Relaxed surfaces of La2Sb2Se3Sr (P4/nmm)

Miller indices refer to the conventional cell with roughly a = 4.3 Å, c = 24.7 Å. A slab's termination, or an adsorbate's site, needn't be the most stable one. Unless it was free, the lattice is the bulk crystal's, which may come from another functional.

A (001) slab (4 La, 4 Sb, 6 Se and 2 Sr atoms), relaxed in RPBE with the first 8 atoms held:
16
Lattice="4.3498 0 0 0 4.3498 0 0 0 38.0315" pbc="T T F"
Se 1.087 1.087 6.406
La 3.262 3.262 7.176
Sb 3.262 1.087 9.925
Sb 1.087 3.262 9.925
La 1.087 1.087 12.718
Se 3.262 3.262 13.385
Se 1.087 1.087 15.822
La 3.262 3.262 16.488
Sb 3.262 1.087 19.285
Sb 1.087 3.262 19.285
La 1.087 1.087 22.087
Se 3.262 3.262 22.636
Se 1.087 1.087 25.529
Sr 3.262 3.262 25.701
Sr 1.087 1.087 28.744
Se 3.262 3.262 28.923

A (001) slab with O added as an adsorbate (8 La, 1 O, 8 Sb, 12 Se and 4 Sr atoms), relaxed in RPBE with the first 16 atoms held:
33
Lattice="4.3498 4.3498 0 -4.3498 4.3498 0 0 0 38.0315" pbc="T T F"
Se -1.087 3.262 6.609
Se 3.262 3.262 6.609
Sr 1.087 1.087 6.788
Sr 1.087 5.437 6.788
Sr -1.087 3.262 9.83
Sr 3.262 3.262 9.83
Se 1.087 1.087 10.003
Se 1.087 5.437 10.003
Se -1.087 3.262 12.895
Se 3.262 3.262 12.895
La 1.087 1.087 13.445
La 1.087 5.437 13.445
Sb -1.087 1.087 16.246
Sb -3.262 3.262 16.246
Sb 1.087 3.262 16.246
Sb -1.087 5.437 16.246
La -1.087 3.263 19.045
La 3.262 3.263 19.045
Se -3.26 5.438 19.709
Se 1.086 5.438 19.708
Se -1.087 3.258 22.152
Se 3.263 3.268 22.152
La -3.249 5.438 22.81
La 1.073 5.438 22.8
Sb 3.235 5.439 25.55
Sb 1.116 3.241 25.639
Sb -3.232 3.284 25.641
Sb -1.081 5.44 25.595
La -1.016 3.108 28.396
La 3.333 3.411 28.391
O -0.158 1.083 29.236
Se 0.816 5.437 29.236
Se -2.638 5.435 29.674

A (001) slab with O added as an adsorbate (8 La, 1 O, 8 Sb, 12 Se and 4 Sr atoms), relaxed in RPBE with the first 16 atoms held:
33
Lattice="4.3498 4.3498 0 -4.3498 4.3498 0 0 0 38.0315" pbc="T T F"
Se 1.087 1.087 6.406
Se 1.087 5.437 6.406
La -1.087 3.262 7.176
La 3.262 3.262 7.176
Sb -1.087 1.087 9.925
Sb -3.262 3.262 9.925
Sb 1.087 3.262 9.925
Sb -1.087 5.437 9.925
La 1.087 1.087 12.718
La 1.087 5.437 12.718
Se -1.087 3.262 13.385
Se 3.262 3.262 13.385
Se 1.087 1.087 15.822
Se 1.087 5.437 15.822
La -1.087 3.262 16.488
La 3.262 3.262 16.488
Sb -1.085 1.089 19.286
Sb 1.084 3.262 19.287
Sb -1.084 5.437 19.286
Sb 1.085 7.612 19.285
La 1.087 1.094 22.089
La 1.087 5.434 22.093
Se -1.097 3.263 22.642
Se -1.076 7.613 22.629
Se 1.086 1.132 25.563
Se 1.086 5.4 25.561
Sr -1.132 3.266 25.721
Sr -1.054 7.615 25.653
Se -1.274 3.267 28.834
Sr 1.155 1.314 28.888
Sr 1.155 5.22 28.89
Se -0.753 7.617 29.013
O 2.008 3.266 29.974

A (001) slab with O added as an adsorbate (8 La, 1 O, 8 Sb, 12 Se and 4 Sr atoms), relaxed in RPBE with the first 16 atoms held:
33
Lattice="4.3498 4.3498 0 -4.3498 4.3498 0 0 0 38.0315" pbc="T T F"
Se -1.087 3.262 6.609
Se 3.262 3.262 6.609
Sr 1.087 1.087 6.788
Sr 1.087 5.437 6.788
Sr -1.087 3.262 9.83
Sr 3.262 3.262 9.83
Se 1.087 1.087 10.003
Se 1.087 5.437 10.003
Se -1.087 3.262 12.895
Se 3.262 3.262 12.895
La 1.087 1.087 13.445
La 1.087 5.437 13.445
Sb -1.087 1.087 16.246
Sb -3.262 3.262 16.246
Sb 1.087 3.262 16.246
Sb -1.087 5.437 16.246
La -1.081 3.259 19.045
La 3.258 3.259 19.045
Se -3.261 5.415 19.724
Se 1.089 5.453 19.684
Se -1.04 3.261 22.157
Se 3.219 3.261 22.157
La 1.09 5.518 22.747
La -3.26 5.371 22.851
Sb -0.981 5.384 25.539
Sb 3.158 5.38 25.534
Sb 1.083 3.301 25.55
Sb -3.264 3.383 25.736
Se 1.08 2.513 28.084
La -1.442 4.406 28.888
La 3.604 4.406 28.89
Se 1.08 6.04 29.508
O -3.268 4.856 29.955

A (001) slab (8 La, 8 Sb, 12 Se and 4 Sr atoms), relaxed in RPBE with the first 16 atoms held:
32
Lattice="4.3498 4.3498 0 -4.3498 4.3498 0 0 0 38.0315" pbc="T T F"
Se -1.087 3.262 6.609
Se 3.262 3.262 6.609
Sr 1.087 1.087 6.788
Sr 1.087 5.437 6.788
Sr -1.087 3.262 9.83
Sr 3.262 3.262 9.83
Se 1.087 1.087 10.003
Se 1.087 5.437 10.003
Se -1.087 3.262 12.895
Se 3.262 3.262 12.895
La 1.087 1.087 13.445
La 1.087 5.437 13.445
Sb -1.087 1.087 16.246
Sb -3.262 3.262 16.246
Sb 1.087 3.262 16.246
Sb -1.087 5.437 16.246
La -1.086 3.269 19.046
La 3.262 3.269 19.046
Se 1.088 1.095 19.714
Se 1.088 5.446 19.715
Se -1.085 3.279 22.151
Se 3.262 3.279 22.151
La 1.089 1.104 22.816
La 1.088 5.458 22.817
Sb -1.086 1.119 25.612
Sb -3.261 3.284 25.609
Sb 1.089 3.283 25.613
Sb -1.085 5.468 25.612
La -1.084 3.296 28.372
La 3.262 3.296 28.372
Se 1.089 1.123 29.15
Se 1.089 5.472 29.147
